Relaxed structures: P6/mmm SrAg5(10-10) on Fdd2 Sr3P4(010)

3 cells of SrAg5(10-10) on 2 of Sr3P4(010), with [1-210] along [001]; the film is strained by +4.6% and +2.5% in the plane and −2.9% along its normal. The learned potential PET-MAD placed the film on the substrate, for up to three pairs of terminations. DFT then relaxed up to 6 Å on each side of the interface, with the rest of the substrate held and the rest of the film rigid, and the same atoms of each slab alone.

The interface (45 Ag, 48 P and 45 Sr atoms), relaxed in r2SCAN+rVV10:
138
Lattice="5.837 0 0 0 14.2711 0 0 0 51.84" pbc="T T F"
Sr 5.723 0.204 6.635
P 2.808 1.28 6.612
Sr 2.804 7.339 6.635
P 5.727 8.416 6.612
P 1.488 4.746 7.826
P 4.407 11.881 7.826
P 1.476 2.476 7.925
P 4.395 9.612 7.925
Sr 4.351 3.476 8.113
Sr 1.432 10.611 8.113
P 2.854 5.839 9.263
P 5.773 12.974 9.263
Sr 5.805 7.068 9.373
Sr 2.886 14.204 9.373
Sr 1.475 3.547 10.857
Sr 4.394 10.682 10.857
P 4.332 2.248 10.96
P 1.413 9.384 10.96
Sr 5.815 0 12.293
P 2.909 1.151 12.274
P 5.828 5.984 12.313
Sr 2.897 7.136 12.293
P 5.828 8.287 12.274
P 2.909 13.12 12.313
P 1.404 4.876 13.63
P 4.322 12.012 13.63
Sr 4.386 3.6 13.712
Sr 1.467 10.736 13.712
Sr 2.927 0.033 15.214
Sr 0.008 7.168 15.214
P 5.782 1.308 15.296
P 2.863 8.444 15.296
P 4.368 2.417 16.613
Sr 1.438 3.568 16.632
P 1.45 9.552 16.613
Sr 4.356 10.703 16.632
P 4.368 4.719 16.652
P 1.45 11.854 16.652
P 5.782 5.827 17.969
P 2.863 12.963 17.969
Sr 2.927 7.103 18.05
Sr 0.008 14.238 18.05
P 1.404 2.259 19.635
Sr 4.386 3.535 19.553
P 4.322 9.395 19.635
Sr 1.467 10.671 19.553
Sr 2.897 0 20.971
P 5.828 1.151 20.952
P 2.909 5.984 20.991
Sr 5.815 7.136 20.971
P 2.909 8.287 20.952
P 5.828 13.12 20.991
P 4.322 4.876 22.308
P 1.404 12.012 22.308
Sr 1.467 3.6 22.39
Sr 4.386 10.736 22.39
Sr 0.008 0.033 23.892
Sr 2.927 7.168 23.892
P 2.863 1.308 23.974
P 5.782 8.444 23.974
P 1.45 2.417 25.291
Sr 4.356 3.568 25.31
P 1.45 4.719 25.33
P 4.368 9.552 25.291
Sr 1.438 10.703 25.31
P 4.368 11.854 25.33
P 5.806 12.96 26.644
P 2.858 5.828 26.66
Sr 5.835 7.098 26.737
Sr 2.943 14.239 26.731
Sr 1.408 3.508 28.182
Sr 4.4 10.657 28.203
P 4.298 2.275 28.323
P 1.369 9.346 28.365
P 5.697 6.002 29.616
Sr 0.021 0.049 29.681
P 2.921 1.129 29.681
P 2.981 13.165 29.657
Sr 2.835 7.134 29.761
P 5.771 8.271 29.758
P 1.262 4.88 30.878
Sr 1.512 10.864 30.943
P 4.406 11.988 30.939
Sr 3.996 3.675 31.015
Ag 0.099 8.276 32.501
Ag 0.597 3.356 32.757
Ag 0.001 13.072 32.765
Ag 1.691 5.922 33.215
Ag 4.405 10.629 33.255
Ag 1.671 0.966 33.363
Ag 4.655 1.244 33.423
Ag 4.679 5.888 33.502
Ag 3.02 8.274 33.812
Ag 1.289 10.577 33.89
Ag 2.98 12.936 34.037
Ag 3.128 3.492 34.193
Ag 3.119 1.058 35.736
Ag 2.984 5.907 35.705
Sr 0.125 8.147 35.701
Sr 0.172 3.524 35.791
Ag 3.222 10.583 35.764
Sr 0.146 13.086 35.815
Ag 3.091 3.472 37.319
Ag 3.091 8.229 37.319
Ag 3.091 12.986 37.319
Ag 1.631 1.095 38.134
Ag 4.547 1.099 38.14
Ag 1.631 5.852 38.134
Ag 4.547 5.856 38.14
Ag 1.631 10.609 38.134
Ag 4.547 10.613 38.14
Ag 0.172 3.471 38.954
Ag 0.172 8.228 38.954
Ag 0.172 12.985 38.954
Ag 0.173 1.093 40.53
Sr 3.091 3.472 40.53
Ag 0.173 5.85 40.53
Sr 3.091 8.229 40.53
Ag 0.173 10.607 40.53
Sr 3.091 12.986 40.53
Ag 0.169 3.473 42.062
Ag 0.169 8.23 42.062
Ag 0.169 12.987 42.062
Ag 1.618 1.097 42.925
Ag 4.559 1.095 42.925
Ag 1.618 5.854 42.925
Ag 4.559 5.852 42.925
Ag 1.618 10.611 42.925
Ag 4.559 10.609 42.925
Ag 3.099 3.474 43.709
Ag 3.099 8.231 43.709
Ag 3.099 12.988 43.709
Sr 0.186 3.476 45.184
Sr 0.186 8.233 45.184
Sr 0.186 12.99 45.184
Ag 3.084 1.098 45.265
Ag 3.084 5.855 45.265
Ag 3.084 10.612 45.265

The strained slab of P6/mmm SrAg5(10-10) alone (45 Ag and 9 Sr atoms), relaxed in r2SCAN+rVV10:
54
Lattice="5.837 0 0 0 14.2711 0 0 0 25.6" pbc="T T F"
Ag 0.186 3.462 6.571
Ag 0.192 8.22 6.571
Ag 0.198 12.977 6.572
Ag 1.591 1.087 7.223
Ag 4.63 1.081 7.222
Ag 1.59 5.839 7.223
Ag 4.63 5.842 7.222
Ag 1.592 10.597 7.223
Ag 4.631 10.599 7.222
Ag 3.113 3.461 7.791
Ag 3.111 8.218 7.791
Ag 3.108 12.975 7.793
Ag 3.112 1.08 9.519
Ag 3.111 5.837 9.518
Ag 3.113 10.594 9.518
Sr 0.196 3.452 9.56
Sr 0.195 8.207 9.559
Sr 0.193 12.962 9.56
Ag 3.112 3.458 11.092
Ag 3.112 8.215 11.092
Ag 3.112 12.972 11.092
Ag 1.652 1.081 11.907
Ag 4.568 1.085 11.913
Ag 1.652 5.838 11.907
Ag 4.568 5.842 11.913
Ag 1.652 10.595 11.907
Ag 4.568 10.599 11.913
Ag 0.193 3.457 12.727
Ag 0.193 8.214 12.727
Ag 0.193 12.971 12.727
Ag 0.194 1.079 14.303
Sr 3.112 3.458 14.303
Ag 0.194 5.836 14.303
Sr 3.112 8.215 14.303
Ag 0.194 10.593 14.303
Sr 3.112 12.972 14.303
Ag 0.19 3.459 15.835
Ag 0.19 8.216 15.835
Ag 0.19 12.973 15.835
Ag 1.639 1.083 16.698
Ag 4.58 1.081 16.698
Ag 1.639 5.84 16.698
Ag 4.58 5.838 16.698
Ag 1.639 10.597 16.698
Ag 4.58 10.595 16.698
Ag 3.12 3.459 17.483
Ag 3.12 8.217 17.483
Ag 3.12 12.974 17.483
Ag 3.105 1.084 19.038
Sr 0.207 3.462 18.957
Ag 3.105 5.841 19.038
Sr 0.207 8.219 18.957
Ag 3.105 10.598 19.038
Sr 0.207 12.976 18.957

The interface (45 Ag, 48 P and 45 Sr atoms), relaxed in r2SCAN+rVV10:
138
Lattice="5.837 0 0 0 14.2711 0 0 0 51.84" pbc="T T F"
P 2.808 1.28 6.537
P 5.727 8.416 6.537
Sr 5.723 0.204 6.559
Sr 2.804 7.339 6.559
P 1.476 2.476 7.849
P 1.488 4.746 7.75
P 4.395 9.612 7.849
P 4.407 11.881 7.75
Sr 4.351 3.476 8.037
Sr 1.432 10.611 8.037
P 2.854 5.839 9.188
P 5.773 12.974 9.188
Sr 5.805 7.068 9.298
Sr 2.886 14.204 9.298
Sr 1.475 3.547 10.782
Sr 4.394 10.682 10.782
P 4.332 2.248 10.885
P 1.413 9.384 10.885
Sr 5.815 0 12.218
P 2.909 1.151 12.198
P 5.828 5.984 12.238
Sr 2.897 7.136 12.218
P 5.828 8.287 12.198
P 2.909 13.12 12.238
Sr 4.386 3.6 13.636
P 1.404 4.876 13.554
Sr 1.467 10.736 13.636
P 4.322 12.012 13.554
Sr 2.927 0.033 15.139
Sr 0.008 7.168 15.139
P 5.782 1.308 15.221
P 2.863 8.444 15.221
P 4.368 2.417 16.537
P 1.45 9.552 16.537
Sr 1.438 3.568 16.557
P 4.368 4.719 16.577
Sr 4.356 10.703 16.557
P 1.45 11.854 16.577
P 5.782 5.827 17.893
P 2.863 12.963 17.893
Sr 2.927 7.103 17.975
Sr 0.008 14.238 17.975
Sr 4.386 3.535 19.478
Sr 1.467 10.671 19.478
P 1.404 2.259 19.56
P 4.322 9.395 19.56
Sr 2.897 0 20.896
P 5.828 1.151 20.876
P 2.909 5.984 20.916
Sr 5.815 7.136 20.896
P 2.909 8.287 20.876
P 5.828 13.12 20.916
P 4.322 4.876 22.232
P 1.404 12.012 22.232
Sr 1.467 3.6 22.314
Sr 4.386 10.736 22.314
Sr 0.008 0.033 23.817
Sr 2.927 7.168 23.817
P 2.863 1.308 23.899
P 5.782 8.444 23.899
P 1.45 2.417 25.215
Sr 4.356 3.568 25.235
P 4.368 9.552 25.215
Sr 1.438 10.703 25.235
P 1.45 4.719 25.255
P 4.368 11.854 25.255
P 2.881 5.821 26.57
Sr 0.024 7.106 26.625
P 5.792 12.966 26.564
Sr 2.917 14.236 26.674
Sr 1.421 3.534 28.146
Sr 4.399 10.688 28.131
P 4.231 2.256 28.235
P 1.441 9.394 28.168
Sr 5.791 0 29.434
Sr 2.954 7.113 29.448
P 0.017 6.063 29.561
P 0.051 8.319 29.58
P 2.862 1.184 29.724
P 2.916 13.191 29.685
Sr 4.263 3.745 30.811
Sr 1.463 10.725 30.818
P 1.423 4.992 30.927
P 4.456 12.015 30.899
Ag 3.884 1.095 32.72
Sr 0.234 7.463 32.7
Ag 3.873 10.564 32.847
Ag 3.176 5.859 32.853
Sr 1.029 3.017 33.148
Sr 0.526 13.191 33.14
Ag 3.237 8.237 34.28
Ag 3.861 3.468 34.355
Ag 3.484 12.919 34.506
Ag 1.921 10.599 35.002
Ag 2.166 1.013 35.301
Ag 4.993 1.004 35.266
Ag 2.013 5.745 35.328
Ag 4.857 5.882 35.266
Ag 4.924 10.488 35.31
Ag 0.607 8.176 35.991
Ag 0.515 3.421 36.156
Ag 0.565 12.903 36.169
Ag 0.576 1.033 37.634
Sr 3.495 3.412 37.635
Ag 0.576 5.79 37.634
Sr 3.495 8.169 37.635
Ag 0.576 10.547 37.634
Sr 3.495 12.926 37.635
Ag 0.576 3.412 39.212
Ag 0.576 8.169 39.212
Ag 0.576 12.926 39.212
Ag 2.032 1.039 40.032
Ag 4.953 1.035 40.026
Ag 2.032 5.796 40.032
Ag 4.953 5.792 40.026
Ag 4.953 10.549 40.026
Ag 2.032 10.553 40.032
Ag 3.494 3.411 40.847
Ag 3.494 8.168 40.847
Ag 3.494 12.925 40.847
Ag 3.496 1.034 42.404
Sr 0.576 3.41 42.36
Ag 3.496 5.791 42.404
Sr 0.576 8.167 42.36
Ag 3.496 10.548 42.404
Sr 0.576 12.924 42.36
Ag 3.493 3.416 44.115
Ag 3.493 8.173 44.115
Ag 3.493 12.93 44.115
Ag 1.971 1.038 44.71
Ag 5.019 1.037 44.708
Ag 1.971 5.795 44.71
Ag 5.019 5.794 44.708
Ag 1.971 10.552 44.71
Ag 5.019 10.551 44.708
Ag 0.578 3.416 45.375
Ag 0.578 8.173 45.375
Ag 0.578 12.93 45.375

The strained slab of P6/mmm SrAg5(10-10) alone (45 Ag and 9 Sr atoms), relaxed in r2SCAN+rVV10:
54
Lattice="5.837 0 0 0 14.2711 0 0 0 25.6" pbc="T T F"
Ag 3.462 1.016 6.565
Sr 0.556 3.395 6.596
Ag 3.463 5.773 6.565
Sr 0.574 8.151 6.596
Ag 3.461 10.53 6.565
Sr 0.562 12.908 6.596
Ag 3.471 3.394 8.122
Ag 3.49 8.151 8.122
Ag 3.477 12.908 8.122
Ag 1.991 1.014 8.893
Ag 4.951 1.017 8.887
Ag 1.992 5.777 8.893
Ag 4.952 5.768 8.886
Ag 1.994 10.527 8.895
Ag 4.953 10.532 8.885
Ag 0.552 3.394 9.745
Ag 0.543 8.151 9.745
Ag 0.549 12.908 9.745
Ag 0.549 1.015 11.3
Sr 3.467 3.393 11.301
Ag 0.549 5.772 11.3
Sr 3.467 8.15 11.301
Ag 0.549 10.529 11.3
Sr 3.467 12.907 11.301
Ag 0.549 3.393 12.878
Ag 0.549 8.15 12.878
Ag 0.549 12.907 12.878
Ag 2.005 1.02 13.699
Ag 4.926 1.017 13.692
Ag 2.005 5.777 13.699
Ag 4.926 5.774 13.692
Ag 2.005 10.534 13.699
Ag 4.926 10.531 13.692
Ag 3.467 3.393 14.513
Ag 3.467 8.15 14.513
Ag 3.467 12.907 14.513
Sr 0.548 3.391 16.026
Sr 0.548 8.148 16.026
Sr 0.548 12.905 16.026
Ag 3.469 1.016 16.071
Ag 3.469 5.772 16.071
Ag 3.469 10.53 16.071
Ag 3.466 3.397 17.782
Ag 3.466 8.154 17.782
Ag 3.466 12.912 17.782
Ag 1.944 1.02 18.376
Ag 4.992 1.018 18.375
Ag 1.944 5.777 18.376
Ag 4.992 5.775 18.375
Ag 1.944 10.534 18.376
Ag 4.992 10.532 18.375
Ag 0.55 3.397 19.042
Ag 0.55 8.154 19.042
Ag 0.55 12.912 19.042
